Relaxed surfaces of NiO (Fm-3m)

Miller indices refer to the conventional cell with roughly a = 4.2 Å. A slab's termination, or an adsorbate's site, needn't be the most stable one. Unless it was free, the lattice is the bulk crystal's, which may come from another functional.

A (210) slab with OH added as an adsorbate (1 H, 16 Ni and 17 O atoms, net moment 1 μB), relaxed in r2SCAN with the first 16 atoms held:
34
Lattice="5.0864 0 0 1.7081 7.6092 0 0 0 20.5029" pbc="T T F"
O 3.489 1.571 5.808
Ni 2.64 3.47 5.832
O 1.8 5.376 5.808
Ni 6.037 7.275 5.832
O 0.816 0.374 6.748
Ni 5.051 2.273 6.722
O 4.213 4.179 6.748
Ni 3.361 6.077 6.722
Ni 2.539 1.14 7.533
O 1.678 3.034 7.541
Ni 5.937 4.945 7.533
O 5.076 6.838 7.541
O 4.235 1.897 8.57
Ni 3.394 3.803 8.559
O 2.546 5.702 8.57
Ni 6.791 7.607 8.559
Ni 0.852 2.669 9.444
O 5.112 4.583 9.417
O 1.659 0.734 9.546
Ni 4.257 6.466 9.456
O 2.568 3.433 10.438
O 6.035 7.26 10.432
Ni 3.385 1.523 10.466
Ni 1.74 5.326 10.479
O 5.079 2.321 11.211
Ni 0.836 0.374 11.338
Ni 4.299 4.202 11.272
O 3.517 6.081 11.278
O 2.345 1.114 12.118
Ni 1.572 2.985 12.158
O 5.894 4.824 12.184
Ni 5.119 6.819 12.225
O 6.749 7.593 12.983
H 2.162 6.857 13.36

A (210) slab (16 Ni and 16 O atoms), relaxed in r2SCAN with the first 16 atoms held:
32
Lattice="5.0864 0 0 1.7081 7.6092 0 0 0 20.5029" pbc="T T F"
O 3.489 1.571 5.808
Ni 2.64 3.47 5.832
O 1.8 5.376 5.808
Ni 6.037 7.275 5.832
O 0.816 0.374 6.748
Ni 5.051 2.273 6.722
O 4.213 4.179 6.748
Ni 3.361 6.077 6.722
Ni 2.539 1.14 7.533
O 1.678 3.034 7.541
Ni 5.937 4.945 7.533
O 5.076 6.838 7.541
O 4.235 1.897 8.57
Ni 3.394 3.803 8.559
O 2.546 5.702 8.57
Ni 6.791 7.607 8.559
O 1.706 0.765 9.433
Ni 0.858 2.664 9.443
O 5.103 4.57 9.433
Ni 4.255 6.469 9.444
Ni 3.403 1.523 10.469
O 2.575 3.434 10.46
Ni 1.714 5.327 10.469
O 5.972 7.238 10.46
Ni 0.892 0.39 11.281
O 5.128 2.289 11.255
Ni 4.29 4.194 11.281
O 3.438 6.093 11.255
O 2.455 1.092 12.194
Ni 1.616 2.998 12.171
O 5.852 4.897 12.194
Ni 5.012 6.802 12.17

A (210) slab (16 Ni and 16 O atoms), relaxed in HSE06+D4 with the first 16 atoms held:
32
Lattice="5.0864 0 0 1.7081 7.6092 0 0 0 20.5029" pbc="T T F"
O 3.489 1.571 5.808
Ni 2.64 3.47 5.832
O 1.8 5.376 5.808
Ni 6.037 7.275 5.832
O 0.816 0.374 6.748
Ni 5.051 2.273 6.722
O 4.213 4.179 6.748
Ni 3.361 6.077 6.722
Ni 2.539 1.14 7.533
O 1.678 3.034 7.541
Ni 5.937 4.945 7.533
O 5.076 6.838 7.541
O 4.235 1.897 8.57
Ni 3.394 3.803 8.559
O 2.546 5.702 8.57
Ni 6.791 7.607 8.559
O 1.704 0.764 9.425
Ni 0.852 2.663 9.438
O 5.101 4.569 9.425
Ni 4.25 6.467 9.438
Ni 3.396 1.521 10.464
O 2.568 3.431 10.464
Ni 1.707 5.326 10.464
O 5.965 7.236 10.464
Ni 0.892 0.392 11.259
O 5.118 2.288 11.254
Ni 4.29 4.197 11.259
O 3.429 6.093 11.254
O 2.444 1.09 12.207
Ni 1.593 2.991 12.161
O 5.841 4.894 12.207
Ni 4.99 6.795 12.161

A (210) slab with OH added as an adsorbate (1 H, 16 Ni and 17 O atoms, net moment 1 μB), relaxed in HSE06+D4 with the first 16 atoms held:
34
Lattice="5.0864 0 0 1.7081 7.6092 0 0 0 20.5029" pbc="T T F"
O 3.489 1.571 5.808
Ni 2.64 3.47 5.832
O 1.8 5.376 5.808
Ni 6.037 7.275 5.832
O 0.816 0.374 6.748
Ni 5.051 2.273 6.722
O 4.213 4.179 6.748
Ni 3.361 6.077 6.722
Ni 2.539 1.14 7.533
O 1.678 3.034 7.541
Ni 5.937 4.945 7.533
O 5.076 6.838 7.541
O 4.235 1.897 8.57
Ni 3.394 3.803 8.559
O 2.546 5.702 8.57
Ni 6.791 7.607 8.559
Ni 0.845 2.671 9.442
O 5.11 4.583 9.41
O 1.654 0.734 9.547
Ni 4.252 6.461 9.453
O 2.56 3.429 10.441
O 6.046 7.263 10.429
Ni 3.378 1.524 10.453
Ni 1.736 5.322 10.473
O 5.071 2.309 11.208
Ni 0.829 0.373 11.317
Ni 4.294 4.206 11.255
O 3.501 6.093 11.27
O 2.305 1.096 12.11
Ni 1.543 2.984 12.15
O 5.882 4.825 12.192
Ni 5.113 6.809 12.213
O 6.756 7.6 12.951
H 2.176 6.878 13.332
